Relaxed crystal structures

NaSmGeO4 (Pnma), relaxed in HSE06:
{"group": "Pnma", "cell": {"a": 11.63, "b": 6.592, "c": 5.321}, "sites": [["Na", "4a", 0, 0, 0], ["Sm", "4c", 0.2214, 0.25, 0.4987], ["Ge", "4c", 0.4043, 0.25, 0.0597], ["O", "4c", 0.0433, 0.25, 0.319], ["O", "4c", 0.3915, 0.25, 0.7362], ["O", "8d", 0.1707, 0.5463, 0.7076]]}

NaInGeO4 (Pnma), relaxed in HSE06:
{"group": "Pnma", "cell": {"a": 10.932, "b": 6.28, "c": 5.207}, "sites": [["Na", "4a", 0, 0, 0], ["In", "4c", 0.2237, 0.25, 0.5033], ["Ge", "4c", 0.4004, 0.25, 0.0499], ["O", "4c", 0.05, 0.25, 0.3314], ["O", "4c", 0.3897, 0.25, 0.7199], ["O", "8d", 0.1767, 0.5398, 0.7128]]}

LiInGeO4 (Pnma), relaxed in HSE06:
{"group": "Pnma", "cell": {"a": 10.752, "b": 6.093, "c": 4.999}, "sites": [["Li", "4a", 0, 0, 0], ["In", "4c", 0.2281, 0.25, 0.5068], ["Ge", "4c", 0.4127, 0.25, 0.0587], ["O", "4c", 0.0589, 0.25, 0.2915], ["O", "4c", 0.4054, 0.25, 0.7141], ["O", "8d", 0.1668, 0.5325, 0.7246]]}

LiGaGeO4 (R3), relaxed in HSE06:
{"group": "R3", "cell": {"a": 13.984, "c": 9.316}, "sites": [["Li", "9b", 0.2115, 0.1906, 0.25], ["Li", "9b", 0.019, 0.2095, 0.7513], ["Ga", "9b", 0.2106, 0.1949, 0.5832], ["Ga", "9b", 0.0198, 0.2142, 0.0825], ["Ge", "9b", 0.2137, 0.1953, 0.9181], ["Ge", "9b", 0.0149, 0.2113, 0.4175], ["O", "9b", 0.0782, 0.2059, 0.2574], ["O", "9b", 0.206, 0.128, 0.7556], ["O", "9b", 0.2142, 0.1185, 0.4261], ["O", "9b", 0.0874, 0.2104, 0.5691], ["O", "9b", 0.2126, 0.1199, 0.0683], ["O", "9b", 0.0985, 0.2133, 0.9259], ["O", "9b", 0.3397, 0.3373, 0.2521], ["O", "9b", 0.9951, 0.3341, 0.7496]]}

MgCdGeO4 (Pnma), relaxed in HSE06:
{"group": "Pnma", "cell": {"a": 11.095, "b": 6.304, "c": 4.994}, "sites": [["Mg", "4a", 0, 0, 0], ["Cd", "4c", 0.223, 0.25, 0.5098], ["Ge", "4c", 0.4158, 0.25, 0.0744], ["O", "4c", 0.0552, 0.25, 0.2485], ["O", "4c", 0.4202, 0.25, 0.7282], ["O", "8d", 0.1507, 0.5299, 0.7354]]}

MgZnGeO4 (P4122), relaxed in HSE06:
{"group": "P4_122", "cell": {"a": 5.897, "c": 8.262}, "sites": [["Mg", "4a", 0, 0.2498, 0], ["Ge", "4b", 0.5, 0.2466, 0], ["Zn", "4c", 0.2489, 0.2489, 0.375], ["O", "8d", 0.9662, 0.7318, 0.2505], ["O", "8d", 0.519, 0.2685, 0.2302]]}

Zn2GeO4 (P4122), relaxed in HSE06:
{"group": "P4_122", "cell": {"a": 5.939, "c": 8.272}, "sites": [["Zn", "4a", 0, 0.2439, 0], ["Ge", "4b", 0.5, 0.2486, 0], ["Zn", "4c", 0.2509, 0.2509, 0.375], ["O", "8d", 0.9659, 0.7282, 0.2467], ["O", "8d", 0.518, 0.2717, 0.2296]]}

MgCdGeO4 (P4122), relaxed in HSE06:
{"group": "P4_122", "cell": {"a": 6.116, "c": 8.516}, "sites": [["Mg", "4a", 0, 0.2586, 0], ["Ge", "4b", 0.5, 0.256, 0], ["Cd", "4c", 0.2414, 0.2414, 0.375], ["O", "8d", 0.9447, 0.729, 0.2551], ["O", "8d", 0.5221, 0.2728, 0.2241]]}

MgZnGeO4 (Imma), relaxed in HSE06:
{"group": "Imma", "cell": {"a": 5.879, "b": 5.874, "c": 8.338}, "sites": [["Ge", "4a", 0, 0, 0], ["Mg", "4d", 0.25, 0.25, 0.75], ["Zn", "4e", 0, 0.25, 0.3587], ["O", "8h", 0, 0.984, 0.2208], ["O", "8i", 0.2201, 0.25, -0.0008]]}

LiInGeO4 (P4122), relaxed in HSE06:
{"group": "P4_122", "cell": {"a": 6.091, "c": 8.461}, "sites": [["In", "4a", 0, 0.2706, 0], ["Ge", "4b", 0.5, 0.2682, 0], ["Li", "4c", 0.2501, 0.2501, 0.375], ["O", "8d", 0.9497, 0.7225, 0.2469], ["O", "8d", 0.5086, 0.2784, 0.2265]]}

CdBeGeO4 (Pnma), relaxed in HSE06:
{"group": "Pnma", "cell": {"a": 10.835, "b": 5.909, "c": 4.595}, "sites": [["Ge", "4a", 0, 0, 0], ["Cd", "4c", 0.2272, 0.25, 0.5243], ["Be", "4c", 0.4236, 0.25, 0.0858], ["O", "4c", 0.0612, 0.25, 0.2188], ["O", "4c", 0.4306, 0.25, 0.74], ["O", "8d", 0.1333, 0.5302, 0.7531]]}

LiGaGeO4 (P4122), relaxed in HSE06:
{"group": "P4_122", "cell": {"a": 5.756, "c": 8.043}, "sites": [["Li", "4a", 0, 0.2225, 0], ["Ge", "4b", 0.5, 0.2304, 0], ["Ga", "4c", 0.2546, 0.2546, 0.375], ["O", "8d", 0.983, 0.733, 0.2426], ["O", "8d", 0.5181, 0.2692, 0.2342]]}

NaGaGeO4 (Pnma), relaxed in HSE06:
{"group": "Pnma", "cell": {"a": 9.766, "b": 2.862, "c": 10.352}, "sites": [["Na", "4c", 0.7573, 0.25, 0.6487], ["Ga", "4c", 0.4315, 0.25, 0.1007], ["Ge", "4c", 0.4523, 0.25, 0.6183], ["O", "4c", 0.162, 0.25, 0.1596], ["O", "4c", 0.1141, 0.25, 0.4824], ["O", "4c", 0.5476, 0.25, 0.7765], ["O", "4c", 0.4205, 0.25, 0.4365]]}

NaAlGeO4 (Pnma), relaxed in HSE06:
{"group": "Pnma", "cell": {"a": 9.144, "b": 2.823, "c": 10.256}, "sites": [["Na", "4c", 0.7614, 0.25, 0.6499], ["Al", "4c", 0.4274, 0.25, 0.0975], ["Ge", "4c", 0.4439, 0.25, 0.6189], ["O", "4c", 0.1869, 0.25, 0.1519], ["O", "4c", 0.1137, 0.25, 0.4861], ["O", "4c", 0.5321, 0.25, 0.7828], ["O", "4c", 0.422, 0.25, 0.4314]]}
